Relaxed structures: Fd-3m Y2Ti2O7(100) on I222 Ag2BaSnSe4(001)

1 cell of Y2Ti2O7(100) on 1 of Ag2BaSnSe4(001), with [01-1] along [100]; the film is strained by +4.9% and +0.2% in the plane and −1.6% along its normal. The learned potential PET-MAD placed the film on the substrate, for up to three pairs of terminations. DFT then relaxed up to 6 Å on each side of the interface, with the rest of the substrate held and the rest of the film rigid, and the same atoms of each slab alone.

The interface (12 Ag, 6 Ba, 56 O, 24 Se, 6 Sn, 16 Ti and 16 Y atoms), relaxed in r2SCAN+rVV10:
136
Lattice="7.139 0 0 0 7.4785 0 0 0 60.48" pbc="T T F"
Se 5.136 1.505 7.114
Se 1.985 5.999 7.111
Ag 7.13 0.016 7.263
Sn 3.562 0.009 8.437
Ba 7.136 3.743 8.724
Se 2.142 1.494 9.991
Se 4.992 6.001 9.98
Ag 0.001 0.003 10.187
Ag 3.571 3.747 11.226
Se 5.676 2.244 11.321
Se 1.458 5.241 11.32
Ba 3.57 0 12.753
Sn 0 3.739 12.753
Se 1.465 2.261 14.206
Ag 3.57 3.739 14.245
Se 5.674 5.218 14.206
Ag 0 0 15.436
Se 5.034 1.479 15.475
Se 2.105 6 15.475
Sn 3.57 0 16.928
Ba 0 3.739 16.928
Ag 0 0 18.42
Se 2.105 1.479 18.381
Se 5.034 6 18.381
Se 5.674 2.261 19.65
Ag 3.57 3.739 19.611
Se 1.465 5.218 19.65
Ba 3.57 0 21.103
Sn 0 3.739 21.103
Se 1.465 2.261 22.555
Ag 3.57 3.739 22.594
Se 5.674 5.218 22.555
Ag 0 0 23.785
Se 5.034 1.479 23.825
Se 2.105 6 23.825
Sn 3.57 0 25.277
Ba 0 3.739 25.277
Se 2.061 1.434 26.722
Se 5.011 5.939 26.682
Ag 7.11 7.425 26.788
Se 5.585 2.314 27.905
Ag 3.408 3.709 27.887
Se 1.373 5.227 28.249
Ba 3.739 7.453 29.395
Sn 6.909 3.728 29.551
Se 1.246 1.929 30.656
Ag 3.328 3.586 30.82
Se 5.437 5.029 31.116
O 4.479 1.123 31.567
Y 6.464 0.991 32.851
Ti 3.244 1.376 32.928
O 1.812 0.298 33.482
O 2.897 3.046 33.533
O 6.703 2.828 33.877
O 4.327 5.616 33.936
O 4.555 1.078 34.123
O 6.715 6.996 34.48
Y 4.812 3.613 34.732
Ti 4.866 6.783 35.149
Y 1.238 3.235 35.195
Ti 1.348 7.074 35.191
O 3.115 6.962 36.034
O 1.07 5.354 36.073
O 1.124 1.125 36.174
O 3.235 3.247 36.313
O 5.294 5.347 36.323
O 5.353 0.833 36.495
O 6.832 3.242 36.919
Y 3.338 1.369 37.517
Ti 6.732 1.264 37.607
Y 3.277 5.049 37.602
Ti 6.817 4.971 37.568
O 6.843 6.971 38.369
O 1.165 1.721 38.81
O 5.385 1.711 38.815
O 5.378 4.748 38.808
O 1.169 4.751 38.812
O 3.274 6.973 38.772
O 3.276 3.231 39.27
Ti 1.491 3.234 40.048
Ti 5.062 3.233 40.049
Y 1.488 6.97 40.049
Y 5.058 6.973 40.05
O 6.846 3.232 40.826
O 1.817 1.714 41.283
O 4.739 1.722 41.29
O 1.806 4.75 41.29
O 4.738 4.751 41.286
O 6.843 6.973 41.326
O 3.274 6.971 41.729
Ti 3.275 1.364 42.529
Y 6.848 1.364 42.527
Ti 3.273 5.102 42.529
Y 6.844 5.104 42.531
O 3.274 3.231 43.329
O 6.844 3.233 43.733
O 1.808 1.008 43.768
O 4.738 1.012 43.772
O 1.816 5.45 43.776
O 4.735 5.461 43.771
O 6.846 6.97 44.231
Y 1.489 3.234 45.01
Y 5.058 3.231 45.009
Ti 1.493 6.972 45.01
Ti 5.061 6.973 45.008
O 3.277 6.971 45.786
O 1.168 1.011 46.247
O 5.387 5.453 46.243
O 5.375 1.01 46.25
O 3.273 3.233 46.286
O 1.17 5.461 46.251
O 6.843 3.232 46.689
Y 3.268 1.289 47.429
Ti 6.969 4.996 47.45
Ti 6.868 1.223 47.503
Y 3.24 5.102 47.553
O 6.859 6.974 48.14
O 1.211 4.516 48.526
O 1.292 1.58 48.74
O 3.349 6.994 48.754
O 5.449 4.876 48.93
O 5.533 1.626 49.015
O 3.475 3.204 49.041
Ti 1.729 3.026 49.884
Ti 5.238 3.352 49.917
Y 5.338 6.998 49.888
Y 1.805 7.38 50.359
O 7.015 3.238 50.551
O 2.021 4.838 50.847
O 2.217 1.897 51.158
O 7.024 6.644 51.242
O 3.716 6.757 51.553
O 4.849 4.074 51.665
Y 0.18 4.747 52.108
Ti 3.277 5.097 52.123
O 2.012 4.971 53.374

The strained slab of Fd-3m Y2Ti2O7(100) alone (56 O, 16 Ti and 16 Y atoms), relaxed in r2SCAN+rVV10:
88
Lattice="7.139 0 0 0 7.4785 0 0 0 35.84" pbc="T T F"
O 4.552 1.258 7.082
Y 6.372 1.018 8.332
Ti 3.283 1.382 8.329
O 1.715 0.367 8.796
O 2.857 3.046 8.904
O 6.671 2.903 9.228
O 4.365 5.649 9.287
O 4.529 1.108 9.607
O 6.689 6.998 9.901
Y 4.76 3.649 10.096
Ti 1.33 7.098 10.531
Y 1.226 3.251 10.569
Ti 4.838 6.775 10.572
O 1.034 5.368 11.437
O 3.085 6.948 11.411
O 1.114 1.134 11.536
O 3.212 3.256 11.7
O 5.264 5.328 11.715
O 5.349 0.796 11.918
O 6.842 3.243 12.316
Y 3.33 1.368 12.899
Ti 6.833 4.973 12.946
Ti 6.738 1.263 13.002
Y 3.29 5.033 13.019
O 6.854 6.974 13.759
O 1.175 1.725 14.2
O 5.395 1.715 14.206
O 1.179 4.755 14.202
O 5.388 4.751 14.198
O 3.285 6.977 14.163
O 3.287 3.234 14.661
Ti 1.501 3.237 15.438
Ti 5.072 3.236 15.44
Y 1.499 6.974 15.439
Y 5.068 6.977 15.44
O 6.856 3.236 16.216
O 1.827 1.717 16.673
O 4.75 1.725 16.68
O 1.816 4.753 16.68
O 4.748 4.754 16.677
O 6.853 6.977 16.716
O 3.284 6.975 17.119
Ti 3.286 1.368 17.919
Y 6.858 1.368 17.918
Ti 3.284 5.105 17.919
Y 6.854 5.107 17.922
O 3.284 3.235 18.72
O 6.854 3.237 19.123
O 1.819 1.012 19.158
O 4.748 1.016 19.162
O 1.826 5.454 19.166
O 4.745 5.464 19.161
O 6.856 6.974 19.621
Y 1.499 3.237 20.401
Y 5.068 3.235 20.4
Ti 1.503 6.976 20.4
Ti 5.071 6.977 20.398
O 3.287 6.975 21.177
O 1.179 1.015 21.637
O 5.386 1.014 21.641
O 1.18 5.465 21.641
O 5.397 5.457 21.634
O 3.284 3.237 21.676
O 6.854 3.236 22.08
Y 3.279 1.293 22.819
Ti 6.979 5 22.84
Ti 6.879 1.226 22.893
Y 3.25 5.106 22.943
O 6.87 6.978 23.53
O 1.221 4.519 23.917
O 1.303 1.584 24.13
O 3.359 6.997 24.144
O 5.459 4.879 24.32
O 5.543 1.63 24.405
O 3.486 3.207 24.431
Ti 1.739 3.03 25.274
Ti 5.249 3.356 25.307
Y 5.348 7.002 25.278
Y 1.815 7.383 25.749
O 7.025 3.242 25.942
O 2.031 4.841 26.237
O 2.227 1.901 26.548
O 7.035 6.648 26.632
O 3.726 6.761 26.943
O 4.86 4.077 27.055
Y 0.191 4.751 27.498
Ti 3.288 5.1 27.514
O 2.022 4.975 28.765

The interface (12 Ag, 6 Ba, 56 O, 24 Se, 6 Sn, 16 Ti and 16 Y atoms), relaxed in r2SCAN+rVV10:
136
Lattice="7.139 0 0 0 7.4785 0 0 0 60.48" pbc="T T F"
Se 5.136 1.505 7.048
Se 1.985 5.999 7.045
Ag 7.13 0.016 7.197
Sn 3.562 0.009 8.371
Ba 7.136 3.743 8.658
Se 2.142 1.494 9.925
Se 4.992 6.001 9.915
Ag 0.001 0.003 10.121
Ag 3.571 3.747 11.16
Se 5.676 2.244 11.255
Se 1.458 5.241 11.254
Ba 3.57 0 12.687
Sn 0 3.739 12.687
Se 1.465 2.261 14.14
Se 5.674 5.218 14.14
Ag 3.57 3.739 14.179
Ag 0 0 15.37
Se 5.034 1.479 15.409
Se 2.105 6 15.409
Sn 3.57 0 16.862
Ba 0 3.739 16.862
Se 2.105 1.479 18.315
Se 5.034 6 18.315
Ag 0 0 18.354
Ag 3.57 3.739 19.545
Se 5.674 2.261 19.584
Se 1.465 5.218 19.584
Ba 3.57 0 21.037
Sn 0 3.739 21.037
Se 1.465 2.261 22.489
Ag 3.57 3.739 22.529
Se 5.674 5.218 22.489
Ag 0 0 23.72
Se 5.034 1.479 23.759
Se 2.105 6 23.759
Sn 3.57 0 25.212
Ba 0 3.739 25.212
Se 2.106 1.524 26.599
Se 5.046 6.019 26.658
Ag 0.052 7.44 26.702
Ag 3.756 3.739 27.813
Se 1.563 5.138 27.861
Se 5.79 2.157 28.076
Ba 3.334 0.117 29.398
Sn 0.136 3.731 29.416
Se 5.621 5.319 30.447
Ag 3.574 3.963 30.798
Se 1.502 2.685 31.245
O 1.701 7.011 31.489
O 4.516 0.101 31.836
Y 6.684 6.988 32.524
Ti 2.995 7.225 32.721
O 3.757 5.676 33.634
O 2.955 1.327 33.793
O 6.364 1.208 33.902
O 1.352 6.785 33.985
O 6.305 5.569 34.469
Y 1.066 1.487 34.944
Y 4.663 1.713 35.11
Ti 4.528 5.51 35.195
Ti 0.878 5.657 35.311
O 4.792 3.824 36.096
O 2.686 5.474 36.092
O 0.6 3.846 36.153
O 4.779 7.109 36.224
O 2.74 1.746 36.426
O 0.608 7.102 36.398
O 6.254 1.738 36.933
Ti 6.304 3.467 37.49
Y 2.673 3.625 37.502
Y 2.729 7.399 37.578
Ti 6.238 7.308 37.684
O 6.244 5.515 38.358
O 0.566 0.266 38.799
O 4.786 0.255 38.805
O 0.57 3.296 38.801
O 4.779 3.292 38.797
O 2.675 5.517 38.762
O 2.677 1.775 39.26
Ti 0.892 1.778 40.037
Ti 4.463 1.777 40.039
Y 0.889 5.515 40.038
Y 4.459 5.517 40.039
O 6.247 1.776 40.815
O 1.218 0.258 41.273
O 4.14 0.266 41.28
O 1.207 3.294 41.279
O 4.139 3.295 41.276
O 6.244 5.517 41.315
O 2.675 5.515 41.718
Ti 2.674 3.646 42.519
Y 6.245 3.648 42.521
Ti 2.676 7.387 42.518
Y 6.248 7.387 42.517
O 2.675 1.776 43.319
O 6.245 1.778 43.722
O 1.217 3.994 43.765
O 4.136 4.005 43.76
O 1.21 7.031 43.758
O 4.139 7.035 43.761
O 6.247 5.514 44.22
Y 0.89 1.778 45
Y 4.459 1.775 44.999
Ti 0.893 5.516 44.999
Ti 4.461 5.517 44.997
O 2.678 5.515 45.776
O 0.571 4.005 46.24
O 4.788 3.997 46.233
O 0.57 7.034 46.236
O 4.776 7.033 46.24
O 2.675 1.778 46.276
O 6.244 1.776 46.679
Ti 6.253 3.567 47.355
Y 2.605 3.656 47.461
Y 2.669 7.362 47.535
Ti 6.174 7.2 47.563
O 6.236 5.476 48.109
O 4.737 3.373 48.635
O 2.579 5.485 48.637
O 0.567 3.38 48.842
O 4.748 0.108 48.886
O 2.663 1.73 48.918
O 0.548 0.079 48.964
Ti 4.478 1.919 49.71
Ti 0.845 1.764 49.87
Y 0.659 5.466 49.947
Y 4.21 5.148 50.107
O 6.178 1.829 50.592
O 3.944 3.034 51.013
O 6.061 5.036 51.187
O 2.341 5.076 51.335
O 1.641 1.904 51.399
Ti 2.363 3.499 52.434
Y 5.835 3.295 52.455
O 0.738 3.568 53.198
O 3.84 3.481 53.459

The strained slab of Fd-3m Y2Ti2O7(100) alone (56 O, 16 Ti and 16 Y atoms), relaxed in r2SCAN+rVV10:
88
Lattice="7.139 0 0 0 7.4785 0 0 0 35.84" pbc="T T F"
O 1.535 7.222 6.974
O 4.631 7.294 7.245
Y 6.673 7.008 7.968
Ti 3.004 7.217 8.004
O 3.72 5.615 9.044
O 3.03 1.303 9.118
O 6.445 1.256 9.266
O 1.424 6.744 9.418
O 6.326 5.55 9.848
Y 1.159 1.39 10.324
Y 4.709 1.684 10.498
Ti 4.518 5.476 10.569
Ti 0.894 5.632 10.723
O 4.813 3.79 11.48
O 2.709 5.451 11.52
O 0.622 3.827 11.562
O 4.808 7.089 11.607
O 2.788 1.715 11.806
O 0.628 7.085 11.8
O 6.267 1.711 12.338
Ti 6.325 3.442 12.877
Y 2.699 3.596 12.902
Y 2.763 7.368 12.98
Ti 6.252 7.282 13.08
O 6.26 5.49 13.759
O 0.582 0.241 14.2
O 4.802 0.23 14.205
O 0.585 3.271 14.201
O 4.794 3.267 14.197
O 2.691 5.492 14.162
O 2.693 1.75 14.66
Ti 0.907 1.753 15.437
Ti 4.478 1.752 15.439
Y 0.905 5.49 15.439
Y 4.474 5.492 15.44
O 6.263 1.751 16.215
O 1.234 0.233 16.673
O 4.156 0.241 16.68
O 1.222 3.269 16.68
O 4.154 3.27 16.676
O 6.259 5.492 16.715
O 2.69 5.491 17.119
Ti 2.69 3.621 17.919
Y 6.26 3.623 17.921
Ti 2.692 7.362 17.918
Y 6.264 7.362 17.917
O 2.69 1.751 18.719
O 6.26 1.753 19.123
O 1.232 3.97 19.166
O 4.151 3.98 19.16
O 1.225 7.006 19.158
O 4.155 7.01 19.162
O 6.262 5.489 19.621
Y 0.905 1.753 20.4
Y 4.474 1.751 20.399
Ti 0.909 5.492 20.4
Ti 4.477 5.493 20.398
O 2.693 5.491 21.176
O 0.586 3.98 21.64
O 4.803 3.972 21.633
O 0.585 7.01 21.637
O 4.792 7.009 21.64
O 2.69 1.753 21.676
O 6.26 1.751 22.079
Ti 6.269 3.542 22.756
Y 2.621 3.631 22.861
Y 2.685 7.338 22.935
Ti 6.19 7.176 22.963
O 6.251 5.451 23.509
O 4.753 3.348 24.035
O 2.594 5.46 24.038
O 0.582 3.356 24.242
O 4.763 0.083 24.286
O 2.678 1.706 24.318
O 0.563 0.055 24.364
Ti 4.494 1.894 25.111
Ti 0.86 1.739 25.27
Y 0.674 5.441 25.347
Y 4.225 5.124 25.507
O 6.194 1.805 25.992
O 3.959 3.009 26.413
O 6.076 5.011 26.587
O 2.356 5.051 26.736
O 1.656 1.88 26.799
Ti 2.378 3.475 27.834
Y 5.85 3.27 27.855
O 0.754 3.544 28.598
O 3.855 3.456 28.86
